Relaxed structures: Pbca HfO2(011) on P63/mmc CuAlO2(11-20)

1 cell of HfO2(011) on 1 of CuAlO2(11-20), with [100] along [1-100]; the film is strained by +0.4% and −2.6% in the plane and +0.8% along its normal. The learned potential PET-MAD placed the film on the substrate, for up to three pairs of terminations. DFT then relaxed up to 6 Å on each side of the interface, with the rest of the substrate held and the rest of the film rigid, and the same atoms of each slab alone.

The interface (26 Al, 26 Cu, 32 Hf and 116 O atoms), relaxed in r2SCAN+rVV10:
200
Lattice="4.9078 0 0 0 11.297 0 0 0 50.4" pbc="T T F"
O 3.458 0.955 6.837
O 3.457 4.684 6.842
O 1.452 6.603 6.839
O 1.451 10.332 6.844
Cu 3.478 2.82 6.907
Cu 1.434 8.467 6.91
Al 0 5.644 7.095
Al 0.001 11.294 7.095
Al 2.454 5.647 8.175
Al 2.454 11.295 8.174
O 0.875 0.986 8.327
O 0.873 4.658 8.33
O 4.035 6.635 8.328
O 4.035 10.308 8.329
Cu 0.852 2.822 8.379
Cu 4.055 8.471 8.379
O 3.286 0.959 9.706
Cu 3.289 2.823 9.717
O 3.285 4.687 9.707
O 1.622 6.607 9.707
Cu 1.621 8.473 9.717
O 1.622 10.338 9.707
Al 4.907 -0.001 9.772
Al 4.907 5.649 9.773
Al 2.454 0 11.122
Al 2.454 5.649 11.122
O 0.822 0.966 11.155
Cu 0.823 2.824 11.154
O 0.821 4.681 11.156
O 4.088 6.616 11.156
Cu 4.088 8.473 11.155
O 4.087 10.33 11.155
Al 0 0 12.565
O 3.272 0.963 12.565
Cu 3.272 2.824 12.565
O 3.272 4.686 12.565
Al 0 5.649 12.565
O 1.636 6.611 12.565
Cu 1.636 8.473 12.565
O 1.636 10.334 12.565
Al 2.454 0 13.982
O 0.818 0.963 13.982
Cu 0.818 2.824 13.982
O 0.818 4.686 13.982
Al 2.454 5.649 13.982
O 4.09 6.611 13.982
Cu 4.09 8.473 13.982
O 4.09 10.334 13.982
Al 0 0 15.399
O 3.272 0.963 15.399
Cu 3.272 2.824 15.399
O 3.272 4.686 15.399
Al 0 5.649 15.399
O 1.636 6.611 15.399
Cu 1.636 8.473 15.399
O 1.636 10.334 15.399
Al 2.454 0 16.815
O 0.818 0.963 16.815
Cu 0.818 2.824 16.815
O 0.818 4.686 16.815
Al 2.454 5.649 16.815
O 4.09 6.611 16.815
Cu 4.09 8.473 16.815
O 4.09 10.334 16.815
Al 0 0 18.232
O 3.272 0.963 18.232
Cu 3.272 2.824 18.232
O 3.272 4.686 18.232
Al 0 5.649 18.232
O 1.636 6.611 18.232
Cu 1.636 8.473 18.232
O 1.636 10.334 18.232
Cu 0.815 2.827 19.635
O 0.84 4.678 19.647
Al 2.48 5.653 19.648
O 4.115 6.619 19.641
Al 2.428 0.013 19.67
O 0.792 0.971 19.651
Cu 4.087 8.478 19.652
O 4.064 10.337 19.667
Cu 3.287 2.848 21.03
O 1.682 6.632 20.994
Cu 1.631 8.5 20.993
Al 4.85 0.015 21.077
O 3.231 0.986 21.067
O 3.333 4.71 21.095
Al 0.062 5.677 21.06
O 1.58 10.369 21.103
Cu 0.873 2.869 22.409
O 0.761 1.03 22.496
O 0.938 4.699 22.488
Al 2.546 5.745 22.513
O 4.165 6.642 22.495
Cu 4.08 8.515 22.462
Al 2.365 0.05 22.586
O 3.981 10.383 22.559
Cu 1.597 8.561 23.527
Cu 3.4 2.912 23.605
O 1.645 6.791 23.634
Al 4.766 0.199 23.86
O 3.19 1.109 23.856
Al 0.218 5.706 23.857
O 1.398 10.348 23.931
O 3.458 4.759 24.015
O 0.913 5.246 25.449
O 4.77 0.159 25.629
Hf 2.718 4.25 25.944
Hf 0.841 9.645 25.941
O 4.443 8.071 26.12
O 1.754 2.473 26.28
O 1.968 7.967 26.364
O 4.179 2.882 26.486
Hf 3.18 1.062 26.709
O 2.54 10.414 26.707
Hf 0.659 6.576 27.044
O 3.671 5.572 27.064
Hf 3.212 8.685 27.805
O 1.458 4.707 27.924
O 0.122 9.8 27.872
Hf 0.628 2.827 28.058
O 4.344 1.086 28.494
O 1.92 1.186 28.458
O 1.919 7.173 28.724
O 4.4 7.178 28.781
O 3.775 3.547 29.04
Hf 3.142 5.477 29.114
O 2.586 9.876 29.385
Hf 0.747 10.943 29.412
Hf 3.128 1.888 30.146
O 1.27 2.932 30.148
Hf 0.745 7.368 30.489
O 0.15 9.298 30.583
O 4.414 5.632 30.788
O 1.951 5.571 30.892
O 4.401 0.384 31.001
O 1.948 0.33 31.107
O 2.61 7.96 31.317
Hf 3.19 9.907 31.413
O 3.718 3.049 31.71
Hf 0.684 4.085 31.732
Hf 3.193 6.307 32.487
O 0.157 7.341 32.508
Hf 0.681 0.483 32.809
O 1.264 2.43 32.901
O 1.924 10.058 33.116
O 4.377 10.004 33.22
O 1.925 4.821 33.329
O 4.38 4.765 33.434
O 3.719 1.098 33.646
Hf 3.137 3.047 33.741
O 2.61 7.486 34.04
Hf 0.736 8.518 34.063
O 1.264 0.479 34.837
Hf 3.136 10.74 34.816
Hf 0.739 4.919 35.136
O 0.153 6.863 35.23
O 4.403 3.197 35.444
O 1.951 3.144 35.55
O 4.401 9.254 35.658
O 1.948 9.2 35.764
O 2.61 5.533 35.974
Hf 3.19 7.48 36.07
O 3.718 0.622 36.368
Hf 0.684 1.658 36.39
Hf 3.193 3.88 37.145
O 0.157 4.914 37.165
Hf 0.681 9.354 37.466
O 1.264 0.004 37.559
O 1.924 7.631 37.773
O 4.377 7.577 37.878
O 1.925 2.394 37.987
O 4.38 2.338 38.092
O 3.737 9.97 38.284
Hf 3.136 0.605 38.411
O 2.586 5.004 38.732
Hf 0.752 6.064 38.726
Hf 3.117 8.322 39.431
O 1.353 9.449 39.488
Hf 0.692 2.467 39.774
O 0.066 4.419 39.834
O 4.429 0.745 40.082
O 2.005 0.878 40.263
O 4.429 6.883 40.349
O 1.95 6.799 40.357
Hf 3.245 5.196 40.809
O 2.326 3.346 41.039
O 3.91 9.408 40.982
Hf 0.773 10.625 41.114
O 0.046 2.481 41.803
Hf 3.196 1.402 42.043
Hf 0.604 6.98 42.141
O 1.515 8.811 42.166
O 4.533 5.133 42.428
O 2.066 5.613 42.583
O 2.008 11.177 42.622
Hf 1.21 3.786 42.738
O 4.437 11.178 42.738
Hf 3.272 9.51 42.837
O 4.223 7.875 43.402
O 2.479 2.525 43.545

The strained slab of Pbca HfO2(011) alone (32 Hf and 64 O atoms), relaxed in r2SCAN+rVV10:
96
Lattice="4.9078 0 0 0 11.297 0 0 0 32" pbc="T T F"
O 1.398 5.456 6.902
O 4.553 0.106 7.045
Hf 0.606 9.77 7.592
Hf 2.668 4.195 7.699
O 4.351 8.105 7.704
O 1.874 8.098 7.82
O 1.808 2.373 7.856
O 4.247 2.845 8.035
Hf 3.269 1.001 8.309
O 2.353 10.469 8.288
Hf 0.689 6.583 8.401
O 3.835 5.505 8.639
Hf 3.108 8.656 9.325
O 1.561 4.636 9.407
O 4.877 9.871 9.454
Hf 0.636 2.785 9.632
O 4.361 1.093 10.097
O 1.932 1.184 10.081
O 1.875 7.107 10.18
O 4.359 7.243 10.359
O 3.809 3.564 10.608
Hf 3.193 5.518 10.667
O 2.531 9.834 10.952
Hf 0.761 10.951 11.002
Hf 3.13 1.912 11.716
O 1.287 2.966 11.713
Hf 0.745 7.382 12.027
O 0.147 9.311 12.159
O 4.428 5.649 12.345
O 1.958 5.585 12.453
O 4.408 0.398 12.562
O 1.954 0.344 12.668
O 2.616 7.974 12.878
Hf 3.196 9.921 12.974
O 3.724 3.063 13.272
Hf 0.69 4.099 13.294
Hf 3.2 6.321 14.048
O 0.164 7.355 14.069
Hf 0.688 0.498 14.37
O 1.271 2.445 14.463
O 1.93 10.072 14.677
O 4.383 10.018 14.782
O 1.932 4.835 14.89
O 4.386 4.779 14.996
O 3.725 1.113 15.208
Hf 3.143 3.061 15.302
O 2.616 7.5 15.601
Hf 0.742 8.532 15.624
O 1.27 0.493 16.399
Hf 3.143 10.754 16.377
Hf 0.746 4.933 16.697
O 0.16 6.877 16.791
O 4.409 3.211 17.005
O 1.958 3.158 17.111
O 4.408 9.268 17.22
O 1.954 9.214 17.326
O 2.616 5.547 17.536
Hf 3.196 7.494 17.631
O 3.724 0.636 17.93
Hf 0.69 1.672 17.951
Hf 3.2 3.894 18.706
O 0.164 4.928 18.727
Hf 0.688 9.368 19.027
O 1.271 0.018 19.12
O 1.93 7.645 19.335
O 4.383 7.592 19.439
O 1.932 2.408 19.548
O 4.386 2.353 19.653
O 3.744 9.984 19.846
Hf 3.143 0.619 19.972
O 2.593 5.018 20.293
Hf 0.759 6.078 20.287
Hf 3.124 8.336 20.993
O 1.36 9.463 21.05
Hf 0.698 2.481 21.335
O 0.072 4.433 21.396
O 4.435 0.759 21.644
O 2.012 0.892 21.824
O 1.957 6.813 21.919
O 4.435 6.897 21.91
Hf 3.252 5.21 22.371
O 3.916 9.422 22.544
O 2.332 3.361 22.6
Hf 0.779 10.639 22.675
O 0.052 2.495 23.364
Hf 3.202 1.416 23.604
Hf 0.61 6.994 23.702
O 1.521 8.825 23.727
O 4.539 5.147 23.989
O 2.072 5.627 24.145
O 2.015 11.191 24.184
Hf 1.216 3.8 24.299
O 4.443 11.192 24.299
Hf 3.278 9.524 24.398
O 4.229 7.89 24.964
O 2.486 2.539 25.106
